Relaxed surfaces of Na3Ti8B18 (P-6m2)

Miller indices refer to the conventional cell with roughly a = 3.0 Å, c = 72.5 Å. A slab's termination, or an adsorbate's site, needn't be the most stable one. Unless it was free, the lattice is the bulk crystal's, which may come from another functional.

A (0001) slab (72 B, 12 Na and 32 Ti atoms), relaxed in r2SCAN+rVV10 with the first 110 atoms held:
116
Lattice="3.0357 0 0 0 5.2581 0 0 0 87.4779" pbc="T T F"
Na 0 1.753 13.886
Na 1.518 4.382 13.886
Na 0 0 17.183
Na 1.518 2.629 17.183
B 1.518 0.876 19.231
B 0 1.753 19.231
B 0 3.505 19.231
B 1.518 4.382 19.231
Ti 0 0 20.798
Ti 1.518 2.629 20.798
B 1.518 0.876 22.402
B 0 1.753 22.402
B 0 3.505 22.402
B 1.518 4.382 22.402
Ti 0 0 24.005
Ti 1.518 2.629 24.005
B 1.518 0.876 25.613
B 0 1.753 25.613
B 0 3.505 25.613
B 1.518 4.382 25.613
Ti 0 0 27.219
Ti 1.518 2.629 27.219
B 1.518 0.876 28.822
B 0 1.753 28.822
B 0 3.505 28.822
B 1.518 4.382 28.822
Ti 0 0 30.425
Ti 1.518 2.629 30.425
B 1.518 0.876 32.031
B 0 1.753 32.031
B 0 3.505 32.031
B 1.518 4.382 32.031
Ti 0 0 33.636
Ti 1.518 2.629 33.636
B 1.518 0.876 35.24
B 0 1.753 35.24
B 0 3.505 35.24
B 1.518 4.382 35.24
Ti 0 0 36.843
Ti 1.518 2.629 36.843
B 1.518 0.876 38.448
B 0 1.753 38.448
B 0 3.505 38.448
B 1.518 4.382 38.448
Ti 0 0 40.054
Ti 1.518 2.629 40.054
B 1.518 0.876 41.66
B 0 1.753 41.66
B 0 3.505 41.66
B 1.518 4.382 41.66
Ti 0 0 43.264
Ti 1.518 2.629 43.264
B 1.518 0.876 44.829
B 0 1.753 44.829
B 0 3.505 44.829
B 1.518 4.382 44.829
Na 0 0 46.977
Na 1.518 2.629 46.977
B 1.518 0.876 49.125
B 0 1.753 49.125
B 0 3.505 49.125
B 1.518 4.382 49.125
Ti 0 0 50.69
Ti 1.518 2.629 50.69
B 1.518 0.876 52.294
B 0 1.753 52.294
B 0 3.505 52.294
B 1.518 4.382 52.294
Ti 0 0 53.9
Ti 1.518 2.629 53.9
B 1.518 0.876 55.507
B 0 1.753 55.507
B 0 3.505 55.507
B 1.518 4.382 55.507
Ti 0 0 57.111
Ti 1.518 2.629 57.111
B 1.518 0.876 58.715
B 0 1.753 58.715
B 0 3.505 58.715
B 1.518 4.382 58.715
Ti 0 0 60.318
Ti 1.518 2.629 60.318
B 1.518 0.876 61.924
B 0 1.753 61.924
B 0 3.505 61.924
B 1.518 4.382 61.924
Ti 0 0 63.529
Ti 1.518 2.629 63.529
B 1.518 0.876 65.132
B 0 1.753 65.132
B 0 3.505 65.132
B 1.518 4.382 65.132
Ti 0 0 66.735
Ti 1.518 2.629 66.735
B 1.518 0.876 68.341
B 0 1.753 68.341
B 0 3.505 68.341
B 1.518 4.382 68.341
Ti 0 0 69.949
Ti 1.518 2.629 69.949
B 1.518 0.876 71.552
B 0 1.753 71.552
B 0 3.505 71.552
B 1.518 4.382 71.552
Ti 0 0 73.156
Ti 1.518 2.629 73.156
B 1.518 0.876 74.723
B 0 1.753 74.723
B 0 3.505 74.723
B 1.518 4.382 74.723
Na 1.518 5.217 6.932
Na 1.518 2.588 9.025
Na 0 5.221 10.794
Na 1.518 2.632 76.728
Na 0 5.255 76.8
Na 0 2.099 79.9

A (1 0 -1 12) slab (180 B, 30 Na and 80 Ti atoms), relaxed in r2SCAN+rVV10 with the first 152 atoms held:
290
Lattice="3.0357 0 0 0 79.2116 0 0 0 29.7303" pbc="T T F"
B 1.518 69.797 11.706
B 0 2.085 11.922
Ti 1.518 0.264 12.087
B 1.518 9.021 12.068
B 1.518 48.642 12.074
Ti 0 7.201 12.233
B 0 15.955 12.212
Ti 0 46.822 12.239
B 0 55.578 12.22
B 0 77.691 12.268
B 1.518 5.381 12.398
Ti 1.518 14.135 12.378
B 1.518 22.891 12.358
B 1.518 45.036 12.419
Ti 1.518 53.759 12.385
B 1.518 62.512 12.364
B 0 12.314 12.542
Ti 0 21.071 12.523
Na 1.518 32.098 12.534
B 0 51.937 12.55
Ti 0 60.692 12.529
B 0 69.448 12.51
B 1.518 19.247 12.686
Na 0 39.086 12.702
B 1.518 58.87 12.694
Ti 1.518 67.626 12.674
B 0 26.148 12.817
Na 1.518 28.376 12.829
B 0 65.803 12.838
Na 0 35.417 13.02
B 1.518 72.704 12.968
Na 0 75.023 13.02
B 1.518 77.342 13.072
B 0 5.032 13.202
Na 1.518 42.459 13.211
B 0 44.687 13.223
B 1.518 11.965 13.346
Ti 1.518 3.209 13.366
B 1.518 51.588 13.353
B 0 1.387 13.53
Ti 0 10.143 13.51
B 0 18.898 13.49
Ti 0 49.763 13.517
B 0 58.521 13.498
B 1.518 25.799 13.621
B 1.518 65.454 13.642
B 1.518 8.323 13.676
Ti 1.518 17.076 13.654
B 1.518 47.944 13.682
Ti 1.518 56.7 13.662
B 0 15.257 13.82
Ti 0 24.013 13.801
B 0 54.88 13.828
Ti 0 63.633 13.807
B 0 72.355 13.772
B 1.518 22.193 13.965
B 1.518 61.814 13.972
Ti 1.518 70.571 13.953
B 0 68.75 14.118
B 1.518 1.038 14.334
B 0 7.974 14.479
B 0 47.595 14.486
Ti 0 78.429 14.499
Ti 1.518 6.154 14.645
B 1.518 14.908 14.624
B 1.518 54.531 14.631
Ti 1.518 45.774 14.651
B 1.518 76.644 14.679
B 0 4.333 14.809
Ti 0 13.088 14.789
B 0 21.844 14.769
B 0 43.989 14.831
Ti 0 52.712 14.797
B 0 61.464 14.776
Ti 1.518 20.024 14.935
Na 0 31.051 14.946
Ti 1.518 59.645 14.941
B 1.518 68.401 14.921
B 1.518 11.267 14.954
B 1.518 50.89 14.961
B 0 18.2 15.098
Na 1.518 38.039 15.113
B 0 57.823 15.105
Ti 0 66.579 15.086
B 1.518 25.101 15.228
Na 0 27.329 15.24
B 1.518 64.756 15.25
Na 1.518 34.37 15.431
B 0 71.657 15.38
Na 1.518 73.976 15.431
B 0 76.295 15.483
B 1.518 3.984 15.613
Na 0 41.412 15.623
B 1.518 43.64 15.635
Ti 0 2.162 15.777
B 0 10.918 15.757
B 0 50.541 15.765
B 1.518 0.34 15.941
Ti 1.518 9.096 15.922
B 1.518 17.851 15.902
Ti 1.518 48.716 15.928
B 1.518 57.474 15.909
B 0 24.752 16.032
B 0 7.276 16.087
Ti 0 16.029 16.066
B 0 46.897 16.094
Ti 0 55.652 16.074
B 0 64.407 16.053
B 1.518 14.21 16.232
Ti 1.518 22.966 16.212
B 1.518 53.833 16.239
Ti 1.518 62.586 16.218
B 1.518 71.308 16.184
B 0 21.146 16.377
B 0 60.766 16.383
Ti 0 69.523 16.364
B 1.518 67.703 16.529
B 0 79.202 16.745
B 1.518 6.927 16.891
B 1.518 46.548 16.897
Ti 1.518 77.382 16.91
B 0 13.861 17.035
B 0 53.484 17.043
Ti 0 5.107 17.056
Ti 0 44.727 17.062
B 0 75.597 17.091
B 1.518 3.286 17.221
Ti 1.518 12.041 17.201
B 1.518 20.797 17.181
B 1.518 42.941 17.242
Ti 1.518 51.665 17.208
B 1.518 60.417 17.187
Ti 0 18.977 17.346
B 0 67.354 17.333
B 0 10.22 17.365
Na 1.518 30.004 17.357
B 0 49.843 17.373
Ti 0 58.597 17.352
B 1.518 17.153 17.509
Na 0 36.992 17.525
B 1.518 56.776 17.517
Ti 1.518 65.532 17.497
B 0 24.054 17.64
Na 1.518 26.282 17.652
B 0 63.709 17.661
Na 0 33.323 17.843
B 1.518 70.61 17.791
Na 0 72.929 17.843
B 1.518 75.248 17.895
B 0 2.937 18.025
Na 1.518 40.365 18.034
B 0 42.592 18.046
Ti 0 9.186 7.537
B 1.518 7.547 7.652
Ti 1.518 55.734 7.69
B 0 54.093 7.803
B 0 7.082 8.289
B 1.518 53.632 8.439
Ti 1.518 5.278 8.596
Ti 0 51.835 8.749
B 0 3.599 8.782
B 1.518 10.416 8.844
Ti 0 12.166 8.808
B 1.518 50.158 8.935
B 0 56.951 8.997
Ti 1.518 58.692 8.965
B 1.518 3.134 9.423
B 1.518 63.749 9.388
Na 0 33.215 9.501
B 0 49.697 9.575
Ti 0 1.302 9.693
B 0 10.047 9.657
Na 1.518 40.331 9.694
Ti 1.518 47.882 9.845
B 1.518 56.592 9.81
Ti 1.518 8.251 9.862
Na 0 29.302 9.927
B 0 63.487 9.857
B 1.518 78.906 9.936
B 0 6.405 9.972
Na 1.518 36.715 9.96
Ti 0 54.798 10.017
B 1.518 13.358 10.11
Ti 0 15.107 10.086
B 0 46.288 10.087
B 1.518 52.959 10.125
Ti 1.518 61.659 10.176
B 0 59.872 10.257
B 0 20.157 10.521
Na 0 43.684 10.49
Na 1.518 76.162 10.462
B 0 78.447 10.634
B 1.518 27.11 10.656
B 1.518 66.737 10.654
B 1.518 6.065 10.783
B 1.518 45.823 10.785
B 0 13.005 10.928
B 0 52.62 10.936
B 0 73.655 10.854
Ti 0 4.261 10.99
B 1.518 19.921 10.999
B 0 26.783 11.044
B 1.518 2.44 11.103
Ti 1.518 11.184 11.102
Ti 1.518 50.82 11.144
B 1.518 59.546 11.076
B 0 66.535 11.171
B 1.518 73.381 11.22
B 0 9.369 11.284
Ti 0 18.073 11.311
B 0 49.003 11.259
Ti 0 57.731 11.256
B 1.518 16.276 11.386
B 1.518 55.918 11.437
Ti 1.518 64.643 11.414
Ti 1.518 24.945 11.456
B 0 62.833 11.544
B 0 23.287 11.635
Ti 0 71.475 11.59
Ti 1.518 1.201 18.132
B 1.518 49.411 18.099
B 1.518 9.879 18.182
Ti 0 8.077 18.301
B 0 16.812 18.292
Ti 0 47.737 18.272
B 0 56.455 18.337
B 1.518 63.365 18.442
B 0 78.567 18.435
Ti 1.518 15.018 18.476
B 1.518 23.72 18.469
Ti 1.518 54.651 18.47
B 1.518 6.195 18.557
Ti 0 21.914 18.574
B 1.518 45.906 18.593
Ti 0 61.555 18.626
B 0 70.287 18.616
B 0 13.197 18.656
B 0 52.749 18.711
Ti 1.518 68.47 18.727
B 1.518 20.1 18.792
B 1.518 59.74 18.805
B 0 66.658 18.947
B 0 5.984 19.073
B 1.518 78.121 19.077
B 0 45.455 19.233
B 1.518 52.567 19.232
Ti 0 76.474 19.275
Ti 1.518 43.799 19.417
B 1.518 12.861 19.469
Ti 0 11.056 19.597
B 0 19.756 19.597
B 0 59.413 19.623
B 1.518 74.578 19.644
Ti 1.518 17.935 19.706
Ti 1.518 57.627 19.707
B 1.518 9.175 19.843
B 0 41.964 19.815
B 1.518 66.314 19.755
B 0 16.154 19.92
Ti 0 64.48 19.861
B 0 55.803 20.024
B 0 74.302 20.012
B 1.518 22.925 20.06
B 1.518 62.69 20.069
B 1.518 41.634 20.205
B 0 69.512 20.212
B 0 8.958 20.349
Na 0 25.061 20.374
Na 0 28.651 20.415
Na 1.518 71.795 20.404
B 1.518 55.539 20.494
Na 1.518 35.774 20.621
B 1.518 15.818 20.731
B 0 22.453 20.748
Ti 0 14.047 20.829
Na 1.518 32.071 20.842
Na 0 39.472 20.946
Ti 1.518 60.59 20.917
B 0 62.331 20.88
B 1.518 69.044 20.897
Ti 1.518 20.874 21.004
B 1.518 12.209 21.154
Ti 0 67.448 21.156
B 0 19.071 21.272
B 1.518 65.627 21.43
B 0 11.961 21.625
B 1.518 18.626 21.922
Ti 0 16.996 22.041
B 0 65.173 22.075
Ti 1.518 63.535 22.193

A (1 0 -1 11) slab (180 B, 30 Na and 80 Ti atoms), relaxed in r2SCAN+rVV10 with the first 174 atoms held:
290
Lattice="3.0357 0 0 1.5179 78.2017 0 0 0 30.5257" pbc="T T F"
Na 3.036 33.521 11.81
Na 1.518 26.532 11.858
B 1.518 59.906 11.937
B 3.036 66.808 11.854
B 3.036 10.386 12.034
B 1.518 17.324 11.966
B 3.036 52.972 12.006
B 1.518 3.452 12.104
B 1.518 46.038 12.076
Ti 1.518 65.03 12.089
Ti 3.036 15.51 12.187
Na 3.036 29.865 12.241
Na 1.518 36.909 12.215
B 3.036 39.136 12.158
Ti 1.518 51.156 12.227
Ti 3.036 58.092 12.158
B 1.518 74.716 12.172
Ti 3.036 1.638 12.325
Ti 1.518 8.573 12.255
B 3.036 20.594 12.324
Na 1.518 22.821 12.267
Ti 3.036 44.219 12.295
B 3.036 63.215 12.31
B 1.518 13.692 12.406
B 3.036 49.343 12.448
B 1.518 56.278 12.379
Ti 3.036 72.901 12.393
B 3.036 6.757 12.476
B 1.518 42.406 12.517
B 3.036 78.025 12.546
B 1.518 71.123 12.628
B 1.518 20.269 13.138
B 1.518 62.891 13.125
B 3.036 13.368 13.221
B 3.036 55.953 13.193
B 1.518 6.433 13.29
B 3.036 42.082 13.331
B 1.518 49.019 13.262
Ti 3.036 61.075 13.345
Ti 1.518 11.552 13.441
Ti 3.036 18.49 13.373
Ti 1.518 54.139 13.414
B 3.036 70.799 13.443
B 1.518 77.701 13.36
Ti 3.036 4.618 13.511
Ti 3.036 47.206 13.484
B 3.036 66.16 13.482
Na 1.518 68.479 13.462
B 1.518 16.675 13.594
Ti 1.518 40.267 13.552
B 3.036 52.324 13.635
B 1.518 59.258 13.565
Ti 3.036 75.884 13.58
B 1.518 2.804 13.732
B 3.036 9.738 13.663
B 1.518 45.389 13.704
B 3.036 38.488 13.787
B 1.518 74.068 13.8
Na 3.036 25.56 14.301
Na 1.518 32.549 14.253
B 1.518 65.836 14.297
B 3.036 16.351 14.408
B 1.518 52 14.449
B 3.036 58.934 14.379
B 3.036 2.48 14.546
B 1.518 9.414 14.477
B 3.036 45.065 14.519
Ti 3.036 64.058 14.532
Ti 1.518 14.538 14.63
B 1.518 38.164 14.601
Ti 1.518 57.119 14.6
B 3.036 73.744 14.615
Ti 3.036 7.601 14.698
Na 3.036 21.849 14.71
Na 1.518 28.892 14.684
Na 3.036 35.936 14.658
Ti 1.518 43.247 14.738
Ti 3.036 50.184 14.67
Ti 1.518 0.665 14.767
B 3.036 12.719 14.849
B 1.518 19.621 14.767
B 3.036 55.305 14.821
B 1.518 62.243 14.753
Ti 1.518 71.929 14.835
B 1.518 5.785 14.919
B 1.518 48.371 14.891
B 3.036 41.433 14.959
B 1.518 77.052 14.988
B 3.036 70.151 15.071
B 3.036 19.297 15.581
B 1.518 54.981 15.636
B 3.036 61.919 15.567
B 3.036 5.461 15.733
B 1.518 12.395 15.663
B 3.036 48.047 15.705
Ti 1.518 17.518 15.816
B 1.518 41.109 15.774
Ti 1.518 60.103 15.788
B 3.036 76.728 15.803
Ti 3.036 10.579 15.884
Ti 1.518 46.233 15.927
Ti 3.036 53.167 15.857
B 1.518 65.187 15.925
Na 3.036 67.507 15.905
B 1.518 69.827 15.885
Ti 1.518 3.645 15.953
B 3.036 15.703 16.037
Ti 3.036 39.295 15.995
B 3.036 58.286 16.008
Ti 1.518 74.911 16.023
B 1.518 8.766 16.105
B 3.036 44.417 16.147
B 1.518 51.352 16.077
B 3.036 1.831 16.175
B 1.518 37.515 16.229
B 3.036 73.096 16.243
Na 1.518 24.588 16.743
Na 3.036 31.577 16.696
B 3.036 64.863 16.739
B 1.518 57.962 16.822
B 3.036 8.442 16.919
B 1.518 15.379 16.851
B 3.036 51.028 16.892
B 1.518 1.507 16.989
B 3.036 37.191 17.044
B 1.518 44.093 16.961
Ti 3.036 56.147 17.043
Ti 1.518 63.085 16.975
Ti 1.518 6.628 17.141
Ti 3.036 13.566 17.072
Na 3.036 27.92 17.126
Na 1.518 34.964 17.1
Ti 1.518 49.212 17.112
B 1.518 72.771 17.057
B 3.036 18.649 17.209
Na 1.518 20.876 17.152
Ti 3.036 42.275 17.181
B 3.036 61.271 17.196
Ti 1.518 77.895 17.21
B 1.518 11.747 17.292
B 3.036 47.398 17.334
B 1.518 54.333 17.264
Ti 3.036 70.957 17.278
B 3.036 4.813 17.361
B 1.518 40.461 17.402
B 3.036 76.08 17.431
B 1.518 69.179 17.514
B 1.518 18.325 18.023
B 1.518 60.946 18.01
B 3.036 11.423 18.106
B 1.518 47.074 18.148
B 3.036 54.009 18.078
B 1.518 4.489 18.176
B 3.036 40.137 18.216
Ti 3.036 59.131 18.23
B 1.518 75.756 18.245
Ti 1.518 9.607 18.326
Ti 3.036 16.546 18.258
Ti 1.518 52.195 18.299
Na 1.518 66.535 18.348
B 3.036 68.855 18.328
Ti 3.036 2.673 18.396
Ti 1.518 38.323 18.437
Ti 3.036 45.261 18.369
B 3.036 64.215 18.368
B 3.036 7.794 18.548
B 1.518 14.731 18.479
B 3.036 50.379 18.52
B 1.518 57.314 18.45
Ti 3.036 73.939 18.465
B 1.518 0.859 18.617
B 1.518 43.445 18.59
B 3.036 36.543 18.672
B 1.518 72.123 18.686
Ti 3.036 46.107 7.54
Ti 3.036 3.477 7.57
B 1.518 1.843 7.736
B 1.518 44.474 7.708
B 3.036 1.397 8.386
B 3.036 44.039 8.368
Ti 3.036 6.496 8.748
Ti 1.518 42.238 8.694
Ti 3.036 49.097 8.72
Ti 3.036 77.805 8.748
B 1.518 4.75 8.839
Na 3.036 27.555 8.792
Na 1.518 34.674 8.766
B 1.518 47.354 8.818
B 3.036 40.663 8.998
B 1.518 76.133 8.987
Na 1.518 31.066 9.143
Na 3.036 23.658 9.331
Na 3.036 38.061 9.45
B 3.036 47.007 9.639
B 3.036 75.688 9.642
B 3.036 4.404 9.662
B 1.518 40.209 9.699
Ti 1.518 2.615 9.922
Ti 3.036 9.496 9.93
Ti 1.518 45.225 9.898
Ti 3.036 52.085 9.903
B 1.518 7.74 10.01
B 1.518 50.332 9.983
Ti 1.518 73.865 9.969
B 3.036 0.773 10.089
B 1.518 21.497 10.136
B 3.036 43.395 10.065
B 3.036 72.267 10.26
B 3.036 21.177 10.539
B 3.036 7.403 10.84
B 3.036 49.994 10.813
B 1.518 0.458 10.911
B 1.518 43.068 10.882
Na 3.036 69.544 10.877
Ti 1.518 19.356 10.994
Ti 1.518 48.18 11.043
B 1.518 71.831 10.973
Ti 1.518 5.587 11.069
Ti 3.036 12.475 11.13
Ti 3.036 55.056 11.103
B 1.518 10.715 11.199
B 3.036 17.7 11.242
Ti 3.036 41.257 11.155
B 1.518 53.299 11.173
Ti 1.518 76.862 11.174
B 3.036 3.776 11.309
B 1.518 39.452 11.315
B 3.036 46.372 11.284
B 3.036 75.046 11.342
B 3.036 60.155 11.396
B 1.518 67.149 11.41
B 3.036 43.208 19.146
B 3.036 0.623 19.176
B 1.518 36.184 19.154
B 3.036 57 19.244
B 1.518 63.921 19.2
B 3.036 14.416 19.299
B 1.518 50.067 19.349
B 1.518 7.479 19.378
Ti 3.036 62.111 19.367
B 3.036 71.729 19.397
Ti 3.036 5.684 19.546
Ti 1.518 12.612 19.469
Ti 3.036 48.272 19.518
Ti 1.518 55.215 19.483
B 1.518 60.309 19.643
B 3.036 10.818 19.745
B 1.518 17.607 19.673
B 3.036 53.4 19.72
Ti 1.518 70.105 19.669
Na 3.036 23.324 19.835
Na 1.518 30.414 19.819
B 1.518 46.422 19.846
B 1.518 3.835 19.872
Na 3.036 19.751 19.9
Na 3.036 34.113 20.021
B 3.036 68.226 20.096
Na 1.518 26.741 20.158
B 3.036 3.625 20.39
B 3.036 17.17 20.388
B 3.036 46.215 20.365
B 1.518 53.09 20.542
B 3.036 59.995 20.459
B 1.518 67.96 20.475
B 1.518 10.514 20.579
Ti 1.518 58.174 20.622
Ti 3.036 8.705 20.744
Ti 1.518 15.592 20.68
Ti 3.036 51.29 20.725
B 1.518 63.202 20.819
B 3.036 56.399 20.893
Na 3.036 65.483 20.946
B 3.036 13.807 20.989
B 1.518 49.416 21.031
B 1.518 6.83 21.056
B 3.036 49.22 21.543
B 3.036 62.758 21.518
B 3.036 6.637 21.568
B 1.518 13.391 21.645
B 1.518 56.088 21.715
Ti 1.518 61.175 21.825
Ti 3.036 11.761 21.904
Ti 3.036 54.319 21.865
B 1.518 52.489 22.245
B 3.036 59.368 22.153
B 1.518 9.905 22.292
B 3.036 52.26 22.724
B 3.036 9.655 22.754
B 1.518 58.94 22.814
Ti 3.036 57.316 22.984

A (10-13) slab (144 B, 24 Na and 64 Ti atoms), relaxed in r2SCAN+rVV10 with the first 145 atoms held:
232
Lattice="3.0357 0 0 1.5179 73.0847 0 0 0 29.879" pbc="T T F"
B 1.518 47.707 11.678
Ti 3.036 55.778 11.673
B 3.036 24.053 11.755
B 1.518 1.473 11.949
Ti 3.036 9.507 11.939
B 1.518 17.576 11.934
B 1.518 50.9 12.025
Ti 3.036 58.97 12.02
B 3.036 27.205 12.097
Na 1.518 35.833 12.152
B 3.036 44.461 12.208
B 1.518 4.624 12.291
Ti 3.036 12.696 12.285
B 1.518 20.766 12.28
B 1.518 54.09 12.371
Ti 3.036 62.159 12.366
B 1.518 70.193 12.356
B 3.036 47.613 12.55
B 1.518 7.818 12.637
Ti 3.036 15.888 12.632
B 1.518 23.959 12.626
Na 3.036 32.519 12.674
B 1.518 57.28 12.718
Ti 3.036 65.351 12.712
B 3.036 1.379 12.82
Na 1.518 42.33 12.858
B 3.036 50.806 12.896
B 1.518 11.007 12.984
Ti 3.036 19.075 12.978
B 1.518 27.111 12.969
B 1.518 60.47 13.064
Ti 3.036 68.542 13.059
B 3.036 4.53 13.162
Ti 1.518 45.923 13.248
B 3.036 53.995 13.243
B 1.518 14.197 13.33
Ti 3.036 22.27 13.325
Na 3.036 38.958 13.373
B 1.518 63.659 13.41
B 3.036 7.723 13.509
Na 3.036 72.234 13.459
Ti 1.518 49.112 13.594
B 3.036 57.185 13.589
B 1.518 17.387 13.676
Ti 3.036 25.459 13.671
B 1.518 66.853 13.757
Ti 1.518 2.84 13.86
B 3.036 10.912 13.855
B 3.036 44.272 13.95
Ti 1.518 52.307 13.941
B 3.036 60.375 13.935
B 1.518 20.577 14.022
Na 3.036 29.053 14.061
B 1.518 70.004 14.099
Ti 1.518 6.031 14.206
B 3.036 14.103 14.201
B 3.036 47.424 14.292
Ti 1.518 55.495 14.287
B 3.036 63.565 14.281
B 1.518 23.77 14.369
B 3.036 17.292 14.547
B 3.036 1.19 14.562
Ti 1.518 9.224 14.553
B 3.036 50.616 14.639
Ti 1.518 58.687 14.633
B 3.036 66.758 14.628
B 1.518 26.922 14.711
Na 3.036 35.549 14.766
B 1.518 44.177 14.821
B 3.036 4.34 14.904
Ti 1.518 12.412 14.899
B 3.036 20.482 14.894
B 3.036 53.806 14.985
Ti 1.518 61.875 14.979
B 3.036 69.909 14.97
Ti 1.518 15.604 15.246
B 3.036 23.675 15.24
B 1.518 47.329 15.163
B 3.036 7.534 15.251
Na 1.518 32.236 15.288
B 3.036 56.996 15.331
Ti 1.518 65.068 15.326
B 1.518 1.095 15.434
Na 3.036 42.046 15.471
B 1.518 50.522 15.51
B 3.036 10.723 15.597
Ti 1.518 18.791 15.592
B 3.036 26.827 15.582
B 3.036 60.186 15.678
Ti 1.518 68.259 15.672
B 1.518 4.246 15.776
B 3.036 13.913 15.944
Ti 1.518 21.987 15.938
Ti 3.036 45.64 15.861
B 1.518 53.712 15.856
Na 1.518 38.674 15.987
B 3.036 63.376 16.024
B 1.518 7.439 16.122
Na 1.518 71.95 16.073
Ti 3.036 48.828 16.208
B 1.518 56.902 16.202
B 3.036 17.103 16.29
Ti 1.518 25.175 16.285
B 3.036 66.569 16.37
Ti 3.036 2.556 16.474
B 1.518 10.629 16.468
B 1.518 60.092 16.549
B 3.036 20.293 16.636
B 1.518 43.988 16.564
Ti 3.036 52.024 16.554
Na 1.518 28.769 16.675
B 3.036 69.72 16.712
Ti 3.036 5.747 16.82
B 1.518 13.819 16.815
B 1.518 47.14 16.906
Ti 3.036 55.211 16.9
B 1.518 63.281 16.895
B 3.036 23.486 16.983
B 1.518 0.906 17.176
Ti 3.036 8.94 17.167
B 1.518 17.009 17.161
Ti 3.036 58.403 17.247
B 1.518 66.475 17.242
B 3.036 26.638 17.325
B 1.518 50.333 17.252
Na 1.518 35.266 17.38
B 3.036 43.893 17.435
B 1.518 4.057 17.518
Ti 3.036 12.128 17.513
B 1.518 20.199 17.507
B 1.518 53.523 17.599
Ti 3.036 61.591 17.593
B 1.518 69.625 17.584
B 3.036 47.045 17.777
Ti 3.036 15.32 17.859
B 1.518 23.391 17.854
Na 3.036 31.952 17.902
B 1.518 56.712 17.945
Ti 3.036 64.784 17.94
B 3.036 0.811 18.047
Na 1.518 41.762 18.085
B 3.036 50.238 18.124
B 1.518 10.44 18.211
Ti 3.036 18.508 18.205
B 1.518 26.543 18.196
B 1.518 8.338 7.695
B 3.036 8.289 8.222
B 1.518 14.715 8.37
B 1.518 17.949 8.726
Na 3.036 36.091 8.734
Ti 1.518 3.359 8.762
B 3.036 14.595 8.893
Ti 1.518 6.594 9.049
B 3.036 44.807 9.022
B 3.036 17.954 9.265
B 3.036 1.931 9.397
Ti 1.518 9.764 9.402
Na 1.518 32.854 9.46
B 1.518 44.818 9.482
B 3.036 4.902 9.667
B 3.036 51.147 9.705
Ti 1.518 12.948 9.753
B 1.518 27.452 9.784
B 3.036 8.096 10.021
Ti 1.518 16.17 10.036
Na 3.036 42.496 9.953
B 1.518 1.696 10.201
B 3.036 27.335 10.232
Na 1.518 39.092 10.159
B 1.518 51.095 10.227
B 3.036 11.281 10.367
Ti 1.518 19.378 10.447
B 1.518 4.808 10.534
B 3.036 14.461 10.704
B 3.036 60.727 10.701
Na 1.518 72.55 10.692
Ti 3.036 46.233 10.755
B 1.518 7.997 10.893
Ti 1.518 22.54 10.87
B 3.036 17.694 11.061
Ti 3.036 49.394 11.06
B 1.518 11.19 11.229
Ti 1.518 25.694 11.172
Na 1.518 29.528 11.158
B 1.518 60.667 11.247
Ti 3.036 3.156 11.296
B 1.518 44.552 11.326
B 3.036 20.891 11.406
Ti 3.036 52.581 11.396
Ti 3.036 6.302 11.603
B 1.518 14.379 11.578
B 3.036 70.394 11.838
B 3.036 3.992 18.117
Ti 3.036 67.962 18.234
B 1.518 59.901 18.293
Ti 1.518 45.299 18.393
Ti 3.036 21.707 18.529
B 3.036 53.409 18.472
B 1.518 63.081 18.646
Ti 1.518 48.552 18.734
B 3.036 10.38 18.802
Ti 3.036 24.969 18.822
B 3.036 56.636 18.823
Na 3.036 71.685 18.917
B 1.518 66.296 18.996
Ti 1.518 51.727 19.079
Na 3.036 38.346 19.158
B 3.036 59.809 19.152
B 1.518 19.949 19.316
B 1.518 69.423 19.324
Ti 1.518 54.93 19.493
B 3.036 62.974 19.518
B 3.036 46.846 19.587
B 1.518 23.273 19.674
Na 3.036 28.13 19.71
Ti 1.518 58.15 19.774
B 3.036 19.961 19.869
B 3.036 66.222 19.877
B 1.518 46.783 20.094
Ti 1.518 61.288 20.122
B 3.036 69.209 20.11
B 3.036 23.165 20.195
B 3.036 53.15 20.268
Ti 1.518 64.495 20.532
B 3.036 56.5 20.633
B 1.518 53.152 20.806
Ti 1.518 67.79 20.831
B 1.518 56.382 21.157
B 3.036 62.723 21.307
B 3.036 66.076 21.695
B 1.518 62.723 21.843
B 1.518 65.95 22.204
